Relaxed structures: P-6m2 MoP(10-11) on C2/m CuAl(11-2)

4 cells of MoP(10-11) on 1 of CuAl(11-2), with [1-210] along [1-10]; the film is strained by +0.8% and −2.4% in the plane and +0.6% along its normal. The learned potential PET-MAD placed the film on the substrate, for up to three pairs of terminations. DFT then relaxed up to 6 Å on each side of the interface, with the rest of the substrate held and the rest of the film rigid, and the same atoms of each slab alone.

The interface (25 Al, 25 Cu, 24 Mo and 24 P atoms), relaxed in r2SCAN+rVV10:
98
Lattice="6.3022 0 0 0.0101 8.5358 0 0 0 38.4" pbc="T T F"
Cu 1.863 1.138 7.292
Al 1.257 7.365 7.627
Al 3.765 8.29 7.624
Al 1.709 3.488 7.671
Cu 3.208 5.741 7.729
Cu 3.946 2.247 8.003
Al 5.293 4.324 8.079
Al 6.083 1.038 8.424
Cu 5.335 6.806 8.567
Cu 1.04 5.389 9.039
Cu 3.118 4.082 9.674
Al 2.361 1.5 9.763
Al 3.103 6.582 10.032
Cu 4.489 0.141 10.169
Al 4.886 2.647 10.332
Cu 5.31 5.143 10.541
Al 0.384 7.286 10.591
Al 1.127 3.74 10.994
Cu 0.33 1.224 11.078
Cu 2.393 8.35 11.624
Cu 4.432 6.975 12.146
Al 3.638 4.455 12.175
Al 4.406 0.922 12.564
Cu 5.765 3.048 12.687
Al 6.196 5.558 12.85
Cu 0.324 8.068 13.013
Al 1.673 1.658 13.136
Al 2.45 6.661 13.526
Cu 1.668 4.144 13.553
Cu 3.692 2.779 14.121
Cu 5.733 1.353 14.615
Al 4.954 7.341 14.681
Al 5.697 3.852 15.113
Cu 0.781 5.965 15.244
Al 1.152 8.423 15.407
Cu 1.67 2.438 15.542
Al 2.966 4.544 15.81
Al 3.767 1.036 16.015
Cu 2.98 7.005 16.023
Cu 5.024 5.728 16.632
Al 6.21 1.812 17.052
Cu 0.728 4.3 17.162
Cu 2.122 0.256 17.581
Al 0.591 6.799 18.036
Al 2.279 2.721 18.157
Al 4.062 7.362 18.193
Al 4.965 3.99 18.368
Cu 2.675 5.22 18.385
Cu 4.292 1.314 18.495
Cu 0.376 0.689 19.074
Mo 0.506 3.257 20.327
Mo 2.112 7.479 20.303
Mo 3.62 3.257 20.424
P 0.493 5.659 20.491
P 3.693 5.681 20.491
Mo 5.267 7.515 20.459
P 2.098 1.385 20.555
P 5.191 1.459 20.652
Mo 0.518 0.761 22.395
Mo 3.64 0.765 22.424
Mo 2.081 5.027 22.357
Mo 5.241 5.025 22.387
P 0.513 3.197 22.735
P 2.09 7.439 22.729
P 3.659 3.206 22.797
P 5.231 7.455 22.801
Mo 2.078 2.63 24.52
Mo 5.245 2.623 24.517
Mo 0.519 6.894 24.519
Mo 3.653 6.889 24.52
P 0.511 0.784 24.836
P 2.085 5.053 24.826
P 5.242 5.06 24.831
P 3.657 0.791 24.851
Mo 2.082 0.221 26.616
Mo 5.233 0.221 26.616
Mo 0.511 4.489 26.616
Mo 3.663 4.489 26.616
P 2.087 2.654 26.967
P 5.238 2.654 26.967
P 0.517 6.922 26.967
P 3.668 6.922 26.967
Mo 0.51 2.055 28.715
Mo 3.661 2.055 28.715
Mo 2.09 6.323 28.715
Mo 5.241 6.323 28.715
P 2.083 0.198 29.065
P 5.234 0.198 29.065
P 0.512 4.466 29.065
P 3.663 4.466 29.065
Mo 2.086 3.809 30.71
Mo 5.237 3.809 30.71
Mo 0.515 8.077 30.71
Mo 3.666 8.077 30.71
P 0.51 1.999 31.221
P 3.661 1.999 31.221
P 2.09 6.267 31.221
P 5.241 6.267 31.221

The strained slab of P-6m2 MoP(10-11) alone (24 Mo and 24 P atoms), relaxed in r2SCAN+rVV10:
48
Lattice="6.3022 0 0 0.0101 8.5358 0 0 0 24" pbc="T T F"
P 2.11 1.406 6.537
P 5.261 1.406 6.537
P 0.539 5.674 6.537
P 3.691 5.674 6.537
Mo 0.535 3.254 6.645
Mo 3.686 3.254 6.645
Mo 2.116 7.522 6.645
Mo 5.267 7.522 6.645
Mo 0.533 0.766 8.573
Mo 3.684 0.766 8.573
Mo 2.114 5.034 8.573
Mo 5.265 5.034 8.573
P 0.537 3.207 8.926
P 3.688 3.207 8.926
P 2.118 7.475 8.926
P 5.269 7.475 8.926
Mo 2.111 2.608 10.691
Mo 5.263 2.608 10.691
Mo 0.541 6.876 10.691
Mo 3.692 6.876 10.691
P 0.535 0.772 10.999
P 3.686 0.772 10.999
P 2.115 5.04 10.999
P 5.266 5.04 10.999
Mo 2.109 0.188 12.783
Mo 5.26 0.188 12.783
Mo 0.539 4.456 12.783
Mo 3.69 4.456 12.783
P 2.114 2.62 13.134
P 5.265 2.62 13.134
P 0.544 6.888 13.134
P 3.695 6.888 13.134
Mo 0.537 2.022 14.882
Mo 3.688 2.022 14.882
Mo 2.117 6.29 14.882
Mo 5.269 6.29 14.882
P 2.11 0.165 15.232
P 5.261 0.165 15.232
P 0.539 4.433 15.232
P 3.691 4.433 15.232
Mo 2.113 3.775 16.877
Mo 5.264 3.775 16.877
Mo 0.542 8.043 16.877
Mo 3.693 8.043 16.877
P 0.537 1.966 17.389
P 3.688 1.966 17.389
P 2.118 6.234 17.389
P 5.269 6.234 17.389

The interface (25 Al, 25 Cu, 24 Mo and 24 P atoms), relaxed in r2SCAN+rVV10:
98
Lattice="6.3022 0 0 0.0101 8.5358 0 0 0 38.4" pbc="T T F"
Cu 6.159 2.553 7.182
Cu 1.83 1.187 7.567
Al 1.92 3.657 7.722
Al 1.249 7.318 7.869
Al 3.72 8.312 7.926
Cu 3.179 5.827 8.011
Cu 3.994 2.217 8.276
Al 5.208 4.437 8.284
Al 6.101 0.803 8.834
Cu 5.325 6.84 8.862
Cu 1.034 5.375 9.347
Cu 3.105 4.062 9.928
Al 2.356 1.536 10.017
Al 3.083 6.561 10.344
Cu 4.448 0.136 10.492
Al 4.907 2.659 10.587
Cu 5.301 5.136 10.804
Al 0.378 7.273 10.895
Al 1.137 3.747 11.296
Cu 0.333 1.229 11.367
Cu 2.388 8.36 11.91
Cu 4.421 6.973 12.434
Al 3.638 4.455 12.461
Al 4.406 0.922 12.851
Cu 5.765 3.048 12.974
Al 6.196 5.558 13.137
Cu 0.324 8.068 13.3
Al 1.673 1.658 13.423
Cu 1.675 4.137 13.842
Al 2.443 6.638 13.811
Cu 3.699 2.752 14.408
Cu 5.727 1.34 14.922
Al 4.931 7.378 14.959
Al 5.722 3.787 15.422
Cu 0.779 5.971 15.486
Al 1.144 8.439 15.734
Cu 1.646 2.409 15.851
Al 2.986 4.528 16.022
Al 3.768 1.041 16.343
Cu 2.937 6.971 16.339
Cu 5.039 5.726 16.808
Cu 0.79 4.332 17.41
Al 6.287 1.68 17.565
Cu 2.032 0.315 17.967
Al 0.625 6.829 18.196
Al 2.408 2.818 18.318
Al 4.173 7.407 18.355
Al 5.028 3.991 18.489
Cu 2.758 5.296 18.579
Cu 4.231 1.254 18.81
Mo 0.71 3.443 20.409
Mo 2.308 7.638 20.42
Mo 5.486 7.71 20.53
P 2.247 1.527 20.586
Mo 3.796 3.409 20.576
P 0.693 5.845 20.628
P 3.899 5.846 20.628
P 5.443 1.619 20.701
Mo 0.717 0.936 22.478
Mo 3.84 0.93 22.509
Mo 2.283 5.2 22.479
Mo 5.441 5.2 22.498
P 0.716 3.362 22.836
P 2.292 7.619 22.837
P 3.861 3.364 22.919
P 5.434 7.634 22.886
Mo 2.275 2.796 24.627
Mo 5.45 2.792 24.622
Mo 0.717 7.069 24.621
Mo 3.858 7.056 24.618
P 0.711 0.953 24.936
P 3.858 0.959 24.939
P 2.285 5.223 24.934
P 5.443 5.229 24.937
Mo 2.283 0.39 26.719
Mo 5.434 0.39 26.719
Mo 0.712 4.658 26.719
Mo 3.863 4.658 26.719
P 2.288 2.823 27.069
P 5.439 2.823 27.069
P 0.717 7.091 27.069
P 3.868 7.091 27.069
Mo 0.71 2.224 28.818
Mo 3.861 2.224 28.818
Mo 2.291 6.492 28.818
Mo 5.442 6.492 28.818
P 2.283 0.367 29.167
P 5.434 0.367 29.167
P 0.713 4.635 29.167
P 3.864 4.635 29.167
Mo 2.286 3.978 30.812
Mo 5.437 3.978 30.812
Mo 0.716 8.245 30.812
Mo 3.867 8.245 30.812
P 0.71 2.168 31.324
P 3.861 2.168 31.324
P 2.291 6.436 31.324
P 5.442 6.436 31.324

The interface (25 Al, 25 Cu, 24 Mo and 24 P atoms), relaxed in r2SCAN+rVV10:
98
Lattice="6.3022 0 0 0.0101 8.5358 0 0 0 38.4" pbc="T T F"
Al 3.729 8.333 7.337
Cu 3.199 5.82 7.451
Al 1.278 7.46 7.538
Al 1.531 3.224 7.745
Cu 3.858 2.219 7.844
Al 5.266 4.297 7.835
Al 6.042 1.057 8.145
Cu 5.325 6.798 8.31
Cu 1.033 5.372 8.802
Al 2.221 1.096 9.276
Cu 3.146 4.152 9.385
Al 3.09 6.616 9.777
Cu 4.483 0.145 9.919
Al 4.819 2.637 10.122
Cu 5.314 5.143 10.307
Al 0.372 7.294 10.343
Al 1.15 3.696 10.73
Cu 0.32 1.233 10.828
Cu 2.389 8.354 11.409
Al 3.626 4.461 11.94
Cu 4.427 6.976 11.898
Al 4.406 0.922 12.314
Cu 5.765 3.048 12.438
Al 6.196 5.558 12.601
Cu 0.324 8.068 12.764
Al 1.673 1.658 12.887
Cu 1.668 4.144 13.304
Al 2.45 6.661 13.276
Cu 3.679 2.77 13.844
Cu 5.774 1.371 14.358
Al 4.934 7.346 14.46
Al 5.679 3.823 14.821
Cu 0.763 5.958 14.968
Al 1.179 8.423 15.102
Cu 1.65 2.399 15.355
Al 2.979 4.502 15.6
Al 3.803 1.133 15.704
Cu 2.96 6.995 15.802
Cu 5.015 5.551 16.447
Cu 0.753 4.273 16.818
Al 6.24 1.779 16.979
Cu 2.068 0.493 17.218
Al 0.873 6.64 17.539
Al 4.604 7.653 17.501
Cu 3.037 5.609 18.096
Cu 4.25 1.53 18.175
Al 2.12 2.937 18.175
Al 4.955 3.953 18.466
Cu 0.149 0.009 18.802
Cu 3.039 8.202 19.198
Mo 0.015 2.342 20.271
Mo 4.815 6.553 20.273
Mo 3.209 2.349 20.413
P 0.04 4.724 20.415
P 3.14 4.758 20.415
Mo 1.526 6.563 20.359
P 4.776 0.485 20.523
P 1.551 0.541 20.63
Mo 1.591 4.089 22.328
Mo 4.739 4.091 22.302
Mo 3.186 8.369 22.36
Mo 6.31 8.365 22.37
P 0.015 2.275 22.685
P 1.596 6.519 22.715
P 4.746 6.502 22.669
P 3.162 2.274 22.762
Mo 1.579 1.688 24.472
Mo 4.753 1.695 24.469
Mo 0.015 5.963 24.467
Mo 3.177 5.954 24.456
P 1.592 4.126 24.778
P 4.75 4.121 24.771
P 0.022 8.384 24.797
P 3.178 8.388 24.791
Mo 0.019 3.552 26.563
Mo 3.17 3.552 26.563
Mo 1.599 7.82 26.563
Mo 4.75 7.82 26.563
P 1.594 1.717 26.913
P 4.745 1.717 26.913
P 0.024 5.985 26.913
P 3.175 5.985 26.913
Mo 0.017 1.119 28.662
Mo 3.168 1.119 28.662
Mo 1.597 5.386 28.662
Mo 4.748 5.386 28.662
P 0.019 3.529 29.011
P 3.17 3.529 29.011
P 1.6 7.797 29.011
P 4.751 7.797 29.011
Mo 1.593 2.872 30.656
Mo 4.744 2.872 30.656
Mo 0.022 7.14 30.656
Mo 3.173 7.14 30.656
P 0.017 1.062 31.168
P 3.168 1.062 31.168
P 1.597 5.33 31.168
P 4.749 5.33 31.168
